Relaxed point defects in Se4W2SGe (P3m1)

Each is one defect in a periodic cell, named by the atoms that it adds and removes. Nearby atoms may have rearranged, and its site needn't be the most stable one. Unless it was free, the lattice is the bulk crystal's, which may come from another functional.

One Se vacancy (Ge9S9Se35W18, charge -1, atomic moments summing to 0.9 μB), relaxed in r2SCAN+rVV10:
71
Lattice="9.9778 0 0 4.9889 8.641 0 0 0 17.7652" pbc="T T T"
W 6.654 1.913 1.603
W 4.988 4.809 1.6
W 8.306 4.8 1.597
W 11.641 4.764 1.619
W 9.95 7.702 1.622
W 13.313 7.69 1.627
W 6.609 7.819 1.647
W 10.03 1.812 1.668
W 3.303 1.878 1.695
Se 6.655 3.848 3.235
Se 5.012 0.97 3.292
Se 8.319 0.971 3.283
Se 9.964 3.819 3.257
Se 3.346 3.851 3.28
Se 5.015 6.737 3.265
Se 8.278 6.734 3.252
Se 11.629 6.711 3.257
Se 1.682 0.985 3.376
Se 3.324 1.918 6.587
Se 6.65 1.918 6.585
Se 9.975 1.918 6.588
Se 4.987 4.799 6.585
Se 8.312 4.798 6.584
Se 11.638 4.799 6.585
Se 6.65 7.678 6.588
Se 9.976 7.677 6.586
Se 13.3 7.677 6.587
W 1.666 0.962 8.242
W 4.992 0.961 8.24
W 8.316 0.961 8.241
W 3.328 3.843 8.24
W 6.654 3.842 8.24
W 9.979 3.844 8.24
W 4.99 6.721 8.241
W 8.318 6.721 8.241
W 11.642 6.722 8.242
Se 3.326 1.919 9.895
Se 6.648 1.918 9.896
Se 9.973 1.92 9.893
Se 4.986 4.796 9.896
Se 8.311 4.797 9.896
Se 11.638 4.797 9.896
Se 6.65 7.675 9.893
Se 9.975 7.679 9.896
Se 13.3 7.678 9.896
S 1.67 0.971 12.969
S 8.306 0.975 13.134
S 4.998 6.701 13.125
S 4.985 0.962 13.202
S 3.326 3.835 13.214
S 6.639 3.829 13.247
S 9.959 3.861 13.172
S 8.323 6.694 13.153
S 11.647 6.719 13.151
Ge 3.247 1.867 14.528
Ge 10.044 1.869 14.466
Ge 13.325 7.688 14.519
Ge 6.644 7.765 14.451
Ge 6.669 1.885 14.607
Ge 4.974 4.837 14.605
Ge 8.319 4.813 14.601
Ge 11.623 4.816 14.572
Ge 9.979 7.656 14.557
Se 8.384 0.945 17.728
Se 4.93 0.965 17.736
Se 3.304 3.77 17.748
Se 6.653 3.843 17.715
Se 5.016 6.802 17.731
Se 8.257 6.808 17.745
Se 10.014 3.74 17.755
Se 11.634 6.716 17.756

One W vacancy (Ge9S9Se36W17, charge -4), relaxed in r2SCAN+rVV10:
71
Lattice="9.9778 0 0 4.9889 8.641 0 0 0 17.7652" pbc="T T T"
Se 6.669 3.809 0.039
Se 4.969 6.751 0.04
Se 8.428 1.02 0.259
W 3.349 1.901 1.604
W 11.634 4.832 1.606
W 8.33 4.891 1.618
W 6.744 7.641 1.613
W 9.96 7.664 1.63
W 6.603 1.877 1.702
W 4.992 4.801 1.661
W 13.233 7.653 1.702
Se 1.614 0.944 3.139
Se 9.944 3.811 3.153
Se 4.934 0.938 3.309
Se 3.291 3.82 3.267
Se 6.69 3.842 3.284
Se 8.334 6.73 3.312
Se 11.592 6.68 3.314
Se 5.009 6.754 3.28
Se 8.184 0.88 3.444
Se 3.317 1.917 6.465
Se 6.651 1.916 6.464
Se 9.975 1.92 6.475
Se 4.984 4.799 6.479
Se 8.314 4.797 6.466
Se 11.633 4.796 6.464
Se 6.648 7.685 6.466
Se 9.975 7.681 6.47
Se 13.299 7.684 6.463
W 1.668 0.959 8.133
W 4.988 0.971 8.131
W 8.308 0.958 8.131
W 3.318 3.838 8.136
W 6.657 3.84 8.138
W 9.977 3.85 8.133
W 4.988 6.73 8.137
W 8.309 6.72 8.129
W 11.647 6.719 8.13
Se 3.322 1.918 9.793
Se 6.647 1.916 9.792
Se 9.974 1.919 9.788
Se 4.984 4.8 9.786
Se 8.313 4.802 9.792
Se 11.636 4.8 9.793
Se 6.652 7.68 9.793
Se 9.973 7.678 9.782
Se 13.296 7.681 9.792
S 3.335 3.844 13.024
S 6.678 3.841 13.125
S 4.992 6.764 13.149
S 8.328 0.972 13.175
S 4.983 0.907 13.31
S 11.602 6.728 13.332
S 1.692 0.937 13.405
S 9.979 3.871 13.406
S 8.312 6.714 13.617
Ge 4.977 4.794 14.431
Ge 6.679 1.965 14.572
Ge 13.345 7.702 14.594
Ge 9.93 1.887 14.73
Ge 3.361 2.056 14.656
Ge 11.772 4.748 14.674
Ge 8.286 4.687 14.867
Ge 6.552 7.707 14.877
Ge 10.046 7.726 14.875
Se 1.738 0.911 17.672
Se 5.018 0.963 17.747
Se 9.977 3.922 17.68
Se 8.338 6.728 17.688
Se 11.656 6.742 17.742
Se 3.342 3.849 17.762

One W vacancy (Ge9S9Se36W17, charge -3, atomic moments summing to 0.8 μB), loosely relaxed in r2SCAN+rVV10:
71
Lattice="9.9778 0 0 4.9889 8.641 0 0 0 17.7652" pbc="T T T"
Se 6.66 3.812 0.011
Se 4.966 6.772 0.03
Se 8.369 0.98 0.166
W 3.335 1.908 1.584
W 4.989 4.807 1.639
W 8.35 4.831 1.597
W 11.626 4.826 1.588
W 6.744 7.691 1.596
W 9.978 7.658 1.615
W 6.61 1.884 1.683
W 13.197 7.67 1.678
Se 1.609 0.956 3.137
Se 9.952 3.777 3.14
Se 3.297 3.826 3.249
Se 4.931 0.94 3.281
Se 6.674 3.845 3.275
Se 8.327 6.71 3.271
Se 11.586 6.67 3.307
Se 4.997 6.772 3.252
Se 8.177 0.877 3.419
Se 3.317 1.917 6.533
Se 6.648 1.916 6.532
Se 9.972 1.918 6.537
Se 4.984 4.799 6.541
Se 8.313 4.795 6.532
Se 11.633 4.795 6.533
Se 6.646 7.682 6.532
Se 9.973 7.679 6.534
Se 13.297 7.68 6.532
W 1.664 0.96 8.195
W 4.988 0.965 8.195
W 8.309 0.959 8.195
W 3.321 3.841 8.198
W 6.654 3.84 8.199
W 9.977 3.844 8.195
W 4.988 6.727 8.199
W 8.312 6.721 8.193
W 11.642 6.72 8.195
Se 9.97 7.677 9.849
Se 3.32 1.915 9.853
Se 6.645 1.916 9.854
Se 9.974 1.918 9.854
Se 4.985 4.8 9.85
Se 8.313 4.801 9.854
Se 11.633 4.799 9.854
Se 6.65 7.68 9.854
Se 13.295 7.678 9.854
S 3.335 3.844 13.008
S 8.344 0.979 13.123
S 6.687 3.855 13.078
S 5.013 6.758 13.091
S 4.991 0.922 13.22
S 11.614 6.732 13.238
S 1.696 0.947 13.356
S 9.986 3.871 13.354
S 8.327 6.725 13.504
Ge 4.992 4.804 14.397
Ge 6.682 1.964 14.504
Ge 13.349 7.697 14.52
Ge 3.383 2.041 14.602
Ge 11.771 4.778 14.614
Ge 9.94 1.896 14.679
Ge 8.28 4.721 14.783
Ge 6.576 7.687 14.792
Ge 10.056 7.732 14.773
Se 1.737 0.915 17.65
Se 5.019 0.955 17.741
Se 3.341 3.852 17.74
Se 9.979 3.895 17.665
Se 8.338 6.714 17.699
Se 11.642 6.737 17.714

One Ge vacancy (Ge8S9Se36W18, charge -2), loosely relaxed in r2SCAN+rVV10:
71
Lattice="9.9778 0 0 4.9889 8.641 0 0 0 17.7652" pbc="T T T"
W 3.354 1.926 1.636
W 6.682 1.928 1.64
W 10.004 1.929 1.644
W 5.013 4.808 1.635
W 8.34 4.811 1.64
W 11.665 4.812 1.636
W 6.679 7.687 1.64
W 10.007 7.691 1.643
W 13.331 7.693 1.64
Se 1.696 0.972 3.289
Se 5.02 0.975 3.291
Se 8.346 0.973 3.293
Se 3.354 3.852 3.286
Se 6.68 3.854 3.288
Se 10.008 3.855 3.289
Se 5.019 6.731 3.288
Se 8.346 6.734 3.293
Se 11.673 6.733 3.291
Se 3.318 1.912 6.594
Se 6.645 1.912 6.597
Se 9.967 1.912 6.594
Se 4.978 4.792 6.591
Se 8.307 4.796 6.596
Se 11.631 4.794 6.594
Se 6.645 7.673 6.596
Se 9.969 7.674 6.599
Se 13.295 7.676 6.596
W 1.657 0.959 8.244
W 4.984 0.96 8.249
W 3.318 3.836 8.246
W 6.644 3.84 8.243
W 9.975 3.836 8.245
W 4.984 6.714 8.243
W 11.638 6.716 8.249
W 8.312 0.959 8.254
W 8.311 6.719 8.252
Se 3.31 1.913 9.906
Se 6.64 1.921 9.903
Se 9.976 1.917 9.91
Se 4.976 4.791 9.903
Se 8.308 4.789 9.907
Se 11.628 4.788 9.907
Se 6.64 7.678 9.906
Se 9.972 7.675 9.908
Se 13.3 7.668 9.902
S 8.195 0.894 12.669
S 8.342 6.749 13.007
S 4.893 1.008 13.114
S 6.611 3.909 13.076
S 11.626 6.623 13.12
S 5.018 6.672 13.085
S 3.199 3.772 13.23
S 1.416 1.021 13.724
S 9.895 3.609 13.686
Ge 6.847 1.859 14.238
Ge 13.337 7.895 14.251
Ge 9.97 7.687 14.386
Ge 4.933 4.779 14.483
Ge 8.239 4.913 14.533
Ge 6.704 7.561 14.545
Ge 3.307 1.878 14.67
Ge 11.576 4.805 14.66
Se 1.691 0.969 17.743
Se 5.025 0.971 17.745
Se 8.351 0.976 17.745
Se 3.352 3.851 17.745
Se 6.684 3.851 17.742
Se 10.003 3.852 17.743
Se 5.018 6.736 17.743
Se 8.348 6.735 17.747
Se 11.672 6.739 17.745

One interstitial S atom (Ge9S10Se36W18, charge -2), loosely relaxed in r2SCAN+rVV10:
73
Lattice="9.9778 0 0 4.9889 8.641 0 0 0 17.7652" pbc="T T T"
Se 9.996 3.848 0.149
Se 8.331 6.733 0.149
Se 1.727 0.997 0.202
Se 5.008 0.982 0.176
Se 8.293 0.989 0.195
Se 3.354 3.847 0.176
Se 6.661 3.847 0.174
Se 5.003 6.689 0.194
Se 11.655 6.729 0.15
W 9.992 1.925 1.812
W 8.329 4.807 1.807
W 11.65 4.805 1.809
W 6.665 7.688 1.812
W 9.988 7.685 1.809
W 13.31 7.683 1.814
W 3.357 1.938 1.857
W 6.653 1.94 1.854
W 5.006 4.791 1.854
Se 1.676 0.968 3.474
Se 5.01 0.951 3.49
Se 8.338 0.967 3.473
Se 3.329 3.864 3.49
Se 6.686 3.861 3.49
Se 9.994 3.852 3.457
Se 5.006 6.738 3.472
Se 8.333 6.729 3.457
Se 11.651 6.727 3.458
Se 3.344 1.929 6.551
Se 6.672 1.93 6.552
Se 9.999 1.932 6.553
Se 5.009 4.81 6.552
Se 8.335 4.811 6.557
Se 11.658 4.811 6.554
Se 6.674 7.691 6.553
Se 9.997 7.689 6.554
Se 13.324 7.69 6.551
W 1.685 0.973 8.204
W 5.011 0.976 8.2
W 8.34 0.974 8.201
W 3.35 3.852 8.2
W 6.674 3.853 8.203
W 10.002 3.853 8.208
W 5.014 6.735 8.201
W 8.338 6.736 8.207
W 11.667 6.736 8.206
Se 3.344 1.929 9.86
Se 6.673 1.928 9.861
Se 9.995 1.924 9.86
Se 5.008 4.812 9.861
Se 8.331 4.808 9.858
Se 11.666 4.808 9.856
Se 6.665 7.691 9.86
Se 9.999 7.697 9.855
Se 13.331 7.694 9.858
S 10.027 3.853 12.639
S 11.665 6.736 12.576
S 8.359 6.756 12.63
S 1.659 0.955 13.046
S 4.998 1.044 12.981
S 3.396 3.807 12.988
S 6.68 3.847 12.979
S 8.343 0.945 13.113
S 5.005 6.736 13.119
Ge 11.578 4.935 14.042
Ge 10.058 7.562 14.033
Ge 8.478 4.899 14.078
Ge 3.303 1.905 14.396
Ge 6.674 1.95 14.402
Ge 9.997 2.063 14.444
Ge 5.034 4.786 14.406
Ge 6.784 7.628 14.448
Ge 13.297 7.661 14.542
S 0.047 0.026 15.805

One interstitial S atom (Ge9S10Se36W18, charge -1, atomic moments summing to 0.6 μB), loosely relaxed in r2SCAN+rVV10:
73
Lattice="9.9778 0 0 4.9889 8.641 0 0 0 17.7652" pbc="T T T"
Se 10.003 3.888 0.139
Se 8.344 6.781 0.144
Se 11.663 6.78 0.145
Se 1.74 1.05 0.205
Se 5.016 1.029 0.17
Se 8.289 1.049 0.204
Se 3.359 3.893 0.162
Se 6.671 3.894 0.161
Se 5.013 6.764 0.169
W 3.367 1.987 1.849
W 6.653 1.991 1.849
W 9.999 1.973 1.812
W 5.014 4.852 1.821
W 8.337 4.853 1.796
W 11.659 4.852 1.797
W 6.679 7.738 1.804
W 9.998 7.733 1.804
W 13.317 7.737 1.806
Se 10.002 3.9 3.45
Se 1.688 1.016 3.471
Se 5.016 0.999 3.487
Se 8.339 1.017 3.47
Se 3.346 3.918 3.473
Se 6.684 3.919 3.475
Se 5.015 6.787 3.456
Se 8.342 6.774 3.45
Se 11.662 6.772 3.451
Se 3.342 1.917 6.554
Se 6.671 1.919 6.555
Se 9.996 1.917 6.557
Se 5.007 4.799 6.555
Se 8.334 4.799 6.559
Se 11.658 4.799 6.557
Se 6.673 7.677 6.558
Se 9.996 7.677 6.559
Se 13.32 7.678 6.557
W 1.686 0.96 8.208
W 5.01 0.964 8.203
W 8.337 0.961 8.207
W 3.35 3.839 8.203
W 6.672 3.841 8.206
W 10.001 3.839 8.208
W 5.011 6.721 8.204
W 8.338 6.721 8.212
W 11.664 6.721 8.21
Se 3.346 1.918 9.861
Se 6.668 1.918 9.861
Se 9.995 1.912 9.861
Se 5.005 4.797 9.864
Se 8.331 4.791 9.86
Se 11.664 4.789 9.857
Se 6.666 7.674 9.861
Se 9.997 7.686 9.859
Se 13.326 7.676 9.859
S 11.644 6.639 12.656
S 8.379 6.674 12.694
S 10.019 3.833 12.8
S 1.735 0.843 12.934
S 8.277 0.854 12.941
S 4.999 0.987 13.034
S 6.666 3.807 13.021
S 3.373 3.758 13.05
S 4.999 6.658 13.133
Ge 9.995 1.853 14.122
Ge 10.047 7.514 14.112
Ge 8.393 4.886 14.208
Ge 11.623 4.904 14.204
Ge 3.292 1.835 14.426
Ge 6.714 1.881 14.407
Ge 6.758 7.589 14.44
Ge 5.02 4.725 14.463
Ge 13.262 7.629 14.462
S 9.998 0.228 15.707

One interstitial Se atom (Ge9S9Se37W18, charge -2), loosely relaxed in r2SCAN+rVV10:
73
Lattice="9.9778 0 0 4.9889 8.641 0 0 0 17.7652" pbc="T T T"
Se 5.007 0.986 0.219
Se 8.288 0.991 0.244
Se 3.356 3.846 0.219
Se 6.657 3.845 0.216
Se 9.995 3.845 0.187
Se 5.002 6.684 0.243
Se 8.327 6.735 0.187
Se 11.656 6.732 0.189
Se 1.733 1.001 0.256
W 8.328 4.806 1.843
W 11.65 4.804 1.845
W 9.986 7.687 1.845
W 3.36 1.94 1.906
W 6.65 1.941 1.901
W 9.99 1.926 1.857
W 5.005 4.787 1.902
W 6.664 7.687 1.857
W 13.309 7.684 1.858
Se 5.009 0.948 3.533
Se 1.676 0.968 3.518
Se 8.336 0.967 3.516
Se 3.325 3.866 3.533
Se 6.688 3.863 3.533
Se 9.993 3.855 3.494
Se 5.005 6.737 3.516
Se 8.334 6.727 3.494
Se 11.647 6.726 3.494
Se 3.345 1.931 6.546
Se 6.674 1.933 6.546
Se 10.001 1.934 6.547
Se 5.011 4.813 6.546
Se 8.338 4.813 6.55
Se 11.661 4.813 6.547
Se 6.676 7.694 6.547
Se 9.999 7.692 6.547
Se 13.326 7.693 6.545
W 1.687 0.976 8.197
W 5.013 0.979 8.191
W 8.342 0.977 8.193
W 3.353 3.854 8.192
W 6.676 3.855 8.194
W 10.004 3.855 8.198
W 5.016 6.737 8.193
W 8.34 6.738 8.198
W 11.67 6.739 8.196
Se 8.333 4.81 9.847
Se 11.669 4.811 9.844
Se 10.001 7.701 9.843
Se 13.333 7.697 9.849
Se 3.347 1.932 9.852
Se 6.674 1.931 9.853
Se 9.997 1.927 9.851
Se 5.01 4.814 9.853
Se 6.667 7.694 9.85
S 11.653 6.729 12.517
S 10.028 3.869 12.571
S 8.374 6.744 12.565
S 8.332 0.943 13.047
S 1.659 0.952 12.974
S 4.993 1.042 12.958
S 3.397 3.802 12.959
S 6.678 3.839 12.958
S 5.008 6.724 13.052
Ge 8.482 4.897 14.042
Ge 11.576 4.936 14.003
Ge 10.056 7.553 13.995
Ge 9.991 2.099 14.344
Ge 3.283 1.894 14.361
Ge 6.681 1.936 14.375
Ge 5.029 4.795 14.376
Ge 6.818 7.602 14.351
Ge 13.26 7.631 14.441
Se 0.055 0.031 15.843

One interstitial Se atom (Ge9S9Se37W18, charge -1, atomic moments summing to 0.6 μB), relaxed in r2SCAN+rVV10:
73
Lattice="9.9778 0 0 4.9889 8.641 0 0 0 17.7652" pbc="T T T"
Se 5.015 1.054 0.205
Se 8.279 1.075 0.247
Se 3.361 3.912 0.196
Se 6.667 3.914 0.193
Se 10.002 3.906 0.169
Se 5.011 6.782 0.206
Se 8.34 6.804 0.171
Se 11.663 6.801 0.173
Se 1.748 1.078 0.25
W 8.336 4.875 1.826
W 11.658 4.872 1.827
W 6.679 7.76 1.84
W 9.996 7.754 1.834
W 13.314 7.758 1.842
W 3.372 2.011 1.892
W 6.648 2.016 1.891
W 9.998 1.997 1.851
W 5.013 4.871 1.86
Se 1.688 1.037 3.507
Se 5.015 1.015 3.524
Se 8.337 1.038 3.506
Se 3.343 3.943 3.509
Se 6.685 3.943 3.51
Se 10.001 3.924 3.48
Se 5.014 6.809 3.489
Se 8.342 6.793 3.479
Se 11.658 6.791 3.479
Se 3.344 1.913 6.554
Se 6.673 1.916 6.555
Se 9.999 1.913 6.559
Se 5.009 4.796 6.554
Se 8.336 4.796 6.559
Se 11.659 4.795 6.557
Se 6.675 7.674 6.558
Se 9.998 7.673 6.559
Se 13.322 7.675 6.557
W 1.689 0.956 8.205
W 5.012 0.961 8.198
W 8.338 0.957 8.203
W 3.352 3.835 8.197
W 6.673 3.837 8.2
W 10.002 3.835 8.204
W 5.013 6.716 8.2
W 8.34 6.717 8.208
W 11.665 6.717 8.206
Se 8.331 4.786 9.849
Se 11.668 4.785 9.845
Se 3.349 1.915 9.853
Se 6.669 1.915 9.853
Se 9.997 1.907 9.852
Se 5.007 4.792 9.855
Se 6.667 7.669 9.852
Se 9.999 7.683 9.85
Se 13.328 7.671 9.85
S 8.392 6.642 12.642
S 11.634 6.614 12.605
S 10.018 3.839 12.712
S 1.742 0.807 12.868
S 8.267 0.829 12.874
S 4.997 0.963 13.012
S 3.372 3.724 13.03
S 6.661 3.78 13.011
S 4.999 6.617 13.087
Ge 9.994 1.875 14.002
Ge 10.045 7.486 14.079
Ge 8.403 4.859 14.175
Ge 11.613 4.879 14.159
Ge 3.274 1.794 14.398
Ge 6.727 1.839 14.381
Ge 5.011 4.701 14.447
Ge 6.781 7.538 14.37
Ge 13.236 7.589 14.381
Se 10.005 0.231 15.774

One interstitial W atom (Ge9S9Se36W19, charge +4), loosely relaxed in r2SCAN+rVV10:
73
Lattice="9.9778 0 0 4.9889 8.641 0 0 0 17.7652" pbc="T T T"
Se 4.988 0.947 0.038
Se 1.648 0.953 0.031
Se 8.322 0.953 0.03
Se 3.313 3.846 0.036
Se 6.661 3.845 0.036
Se 9.971 3.827 0.02
Se 4.985 6.731 0.028
Se 8.299 6.722 0.02
Se 11.657 6.731 0.011
W 3.313 1.911 1.669
W 6.647 1.91 1.669
W 9.967 1.911 1.678
W 4.98 4.799 1.668
W 8.314 4.799 1.665
W 11.623 4.802 1.659
W 6.639 7.673 1.677
W 9.971 7.662 1.659
W 13.301 7.678 1.675
Se 1.662 0.96 3.322
Se 4.985 0.954 3.309
Se 8.309 0.96 3.325
Se 3.318 3.841 3.308
Se 6.652 3.841 3.309
Se 9.977 3.843 3.315
Se 4.985 6.715 3.325
Se 8.316 6.72 3.315
Se 11.635 6.718 3.313
Se 3.328 1.915 6.473
Se 6.633 1.916 6.468
Se 9.97 1.929 6.479
Se 4.981 4.776 6.468
Se 8.312 4.792 6.485
Se 11.617 4.799 6.486
Se 6.661 7.66 6.48
Se 9.97 7.651 6.487
Se 13.277 7.66 6.495
W 4.993 0.946 8.132
W 1.673 0.962 8.106
W 8.292 0.975 8.106
W 3.319 3.845 8.132
W 6.649 3.835 8.137
W 9.971 3.861 8.146
W 4.993 6.685 8.105
W 8.333 6.697 8.147
W 11.612 6.699 8.156
Se 3.324 1.913 9.767
Se 6.635 1.911 9.786
Se 9.964 1.9 9.753
Se 4.978 4.78 9.787
Se 8.296 4.784 9.812
Se 11.636 4.785 9.806
Se 6.63 7.668 9.752
Se 9.968 7.674 9.804
Se 13.327 7.687 9.762
W 14.897 8.582 11.639
S 1.738 1.006 12.515
S 8.382 0.945 12.966
S 5.001 6.792 13.005
S 9.959 4.005 13.128
S 8.408 6.65 13.148
S 4.933 0.945 13.434
S 3.278 3.794 13.448
S 6.581 3.791 13.354
S 11.731 6.776 13.498
Ge 10.245 1.971 14.174
Ge 6.814 7.932 14.218
Ge 8.268 4.782 14.637
Ge 13.436 7.791 14.672
Ge 11.588 4.788 14.789
Ge 9.936 7.649 14.785
Ge 3.574 2.054 15.031
Ge 6.345 2.06 14.977
Ge 4.964 4.448 14.987

One interstitial Ge atom (Ge10S9Se36W18, charge +2), loosely relaxed in r2SCAN+rVV10:
73
Lattice="9.9778 0 0 4.9889 8.641 0 0 0 17.7652" pbc="T T T"
W 3.324 1.918 1.643
W 6.651 1.918 1.64
W 9.977 1.921 1.643
W 4.988 4.799 1.64
W 8.314 4.799 1.644
W 11.638 4.8 1.647
W 6.653 7.679 1.643
W 9.977 7.677 1.648
W 13.301 7.678 1.645
Se 1.666 0.963 3.294
Se 4.993 0.964 3.294
Se 8.318 0.964 3.293
Se 3.331 3.843 3.293
Se 6.654 3.842 3.291
Se 9.98 3.843 3.296
Se 4.993 6.722 3.293
Se 8.317 6.722 3.297
Se 11.645 6.723 3.299
Se 3.337 1.926 6.514
Se 6.654 1.925 6.515
Se 9.984 1.931 6.518
Se 4.995 4.798 6.515
Se 8.324 4.805 6.507
Se 11.646 4.805 6.51
Se 6.665 7.679 6.519
Se 9.985 7.681 6.51
Se 13.304 7.68 6.521
W 1.683 0.972 8.163
W 5 0.968 8.174
W 8.316 0.972 8.165
W 3.337 3.848 8.174
W 6.665 3.849 8.171
W 9.988 3.871 8.166
W 4.999 6.715 8.165
W 8.345 6.716 8.167
W 11.634 6.718 8.17
Se 3.336 1.925 9.827
Se 6.654 1.928 9.828
Se 9.983 1.936 9.794
Se 4.997 4.795 9.829
Se 8.319 4.801 9.831
Se 11.648 4.801 9.826
Se 6.666 7.677 9.795
Se 9.983 7.685 9.826
Se 13.307 7.68 9.8
Ge 0.026 0.024 11.803
S 8.292 6.712 13.138
S 11.642 6.715 13.142
S 4.976 0.96 13.152
S 8.276 0.972 13.249
S 3.323 3.825 13.177
S 6.614 3.816 13.249
S 9.963 3.818 13.152
S 4.983 6.681 13.249
S 1.688 0.973 13.276
Ge 11.62 4.8 14.54
Ge 9.966 7.663 14.524
Ge 3.465 1.984 14.649
Ge 8.319 4.806 14.562
Ge 13.233 7.641 14.643
Ge 6.521 1.918 14.658
Ge 9.964 1.992 14.662
Ge 4.936 4.701 14.665
Ge 6.716 7.629 14.654
Se 1.666 0.962 17.757
Se 4.991 0.956 17.762
Se 8.32 0.961 17.759
Se 3.324 3.845 17.759
Se 6.657 3.844 17.753
Se 9.982 3.846 17.76
Se 4.992 6.727 17.759
Se 8.322 6.723 17.761
Se 11.642 6.723 17.761

One interstitial Ge atom (Ge10S9Se36W18, charge +1, atomic moments summing to 0.7 μB), loosely relaxed in r2SCAN+rVV10:
73
Lattice="9.9778 0 0 4.9889 8.641 0 0 0 17.7652" pbc="T T T"
Se 1.663 0.96 0.019
Se 4.988 0.952 0.027
Se 8.317 0.96 0.019
Se 3.32 3.843 0.024
Se 6.657 3.842 0.017
Se 9.98 3.843 0.021
Se 4.99 6.723 0.019
Se 8.318 6.722 0.021
Se 11.64 6.721 0.021
W 3.321 1.916 1.671
W 6.649 1.916 1.668
W 9.974 1.917 1.669
W 4.985 4.797 1.667
W 8.313 4.798 1.67
W 11.636 4.799 1.673
W 6.649 7.677 1.669
W 9.976 7.674 1.675
W 13.3 7.677 1.67
Se 1.663 0.96 3.319
Se 4.99 0.962 3.32
Se 8.315 0.961 3.319
Se 3.328 3.841 3.319
Se 6.652 3.841 3.316
Se 9.977 3.84 3.321
Se 4.99 6.72 3.318
Se 8.314 6.72 3.322
Se 11.644 6.722 3.324
Se 3.339 1.928 6.498
Se 6.658 1.928 6.499
Se 9.985 1.926 6.497
Se 4.998 4.803 6.5
Se 8.32 4.803 6.483
Se 11.651 4.8 6.483
Se 6.661 7.683 6.497
Se 9.984 7.691 6.483
Se 13.309 7.683 6.498
W 1.682 0.973 8.145
W 8.321 0.971 8.148
W 9.988 3.868 8.133
W 5 6.722 8.148
W 8.344 6.717 8.133
W 11.633 6.717 8.133
W 5.003 0.968 8.152
W 3.338 3.852 8.153
W 6.667 3.851 8.153
Se 3.338 1.928 9.806
Se 6.656 1.928 9.809
Se 9.987 1.946 9.774
Se 4.998 4.8 9.81
Se 8.326 4.807 9.803
Se 11.644 4.805 9.8
Se 6.68 7.675 9.774
Se 9.984 7.681 9.799
Se 13.289 7.672 9.772
Ge 0.009 0.008 11.845
S 9.971 3.828 13.133
S 8.3 6.719 13.128
S 11.655 6.724 13.135
S 4.968 0.965 13.152
S 8.286 0.984 13.222
S 3.318 3.814 13.177
S 6.632 3.823 13.235
S 4.995 6.675 13.222
S 1.662 0.961 13.252
Ge 8.328 4.809 14.542
Ge 11.627 4.803 14.524
Ge 9.974 7.673 14.51
Ge 9.96 1.988 14.622
Ge 6.702 7.63 14.619
Ge 13.262 7.655 14.606
Ge 3.549 2.03 14.702
Ge 6.421 1.982 14.71
Ge 4.942 4.575 14.715

S in place of one W atom (Ge9S10Se36W17, charge -4), relaxed in r2SCAN+rVV10:
72
Lattice="9.9778 0 0 4.9889 8.641 0 0 0 17.7652" pbc="T T T"
Se 3.369 3.812 0.011
Se 6.673 3.806 0.041
Se 4.998 6.695 0.027
W 3.357 1.87 1.642
S 9.083 2.486 1.64
W 8.44 4.874 1.566
W 11.672 4.895 1.576
W 6.675 7.655 1.642
W 9.99 7.694 1.637
W 6.649 1.802 1.715
W 4.995 4.781 1.668
W 13.284 7.601 1.702
Se 1.67 0.935 3.273
Se 4.963 0.937 3.344
Se 3.305 3.815 3.263
Se 6.718 3.852 3.283
Se 10.064 3.96 3.288
Se 5.031 6.695 3.311
Se 8.327 6.722 3.277
Se 11.615 6.709 3.329
Se 8.175 0.747 3.533
Se 3.343 1.914 6.511
Se 6.674 1.908 6.513
Se 9.999 1.91 6.521
Se 5.017 4.79 6.522
Se 8.329 4.79 6.524
Se 11.664 4.788 6.523
Se 6.67 7.673 6.521
Se 10 7.672 6.52
Se 13.322 7.674 6.51
W 1.694 0.958 8.178
W 5.008 0.956 8.177
W 8.332 0.952 8.178
W 3.353 3.832 8.186
W 6.679 3.825 8.189
W 9.999 3.838 8.179
W 5.005 6.721 8.188
W 8.34 6.715 8.18
W 11.671 6.714 8.179
Se 3.347 1.909 9.841
Se 6.669 1.899 9.84
Se 9.999 1.912 9.836
Se 5.014 4.796 9.837
Se 8.338 4.792 9.84
Se 11.659 4.79 9.838
Se 6.673 7.674 9.836
Se 10 7.671 9.834
Se 13.318 7.675 9.841
S 3.33 3.839 12.934
S 6.667 3.832 13.002
S 4.987 6.774 13.049
S 8.308 0.946 13.131
S 4.983 0.867 13.194
S 1.681 0.952 13.331
S 11.595 6.674 13.353
S 9.982 3.834 13.464
S 8.305 6.682 13.498
Ge 4.966 4.782 14.302
Ge 6.633 1.98 14.457
Ge 3.377 2.061 14.539
Ge 13.362 7.672 14.541
Ge 9.917 1.812 14.714
Ge 11.754 4.716 14.75
Ge 8.244 4.696 14.799
Ge 6.555 7.692 14.751
Ge 9.992 7.708 14.817
Se 10.089 4.132 17.445
Se 8.28 0.868 17.748
Se 8.313 6.783 17.718
Se 11.68 6.802 17.716
Se 1.684 0.945 17.754
Se 5.023 0.972 17.758
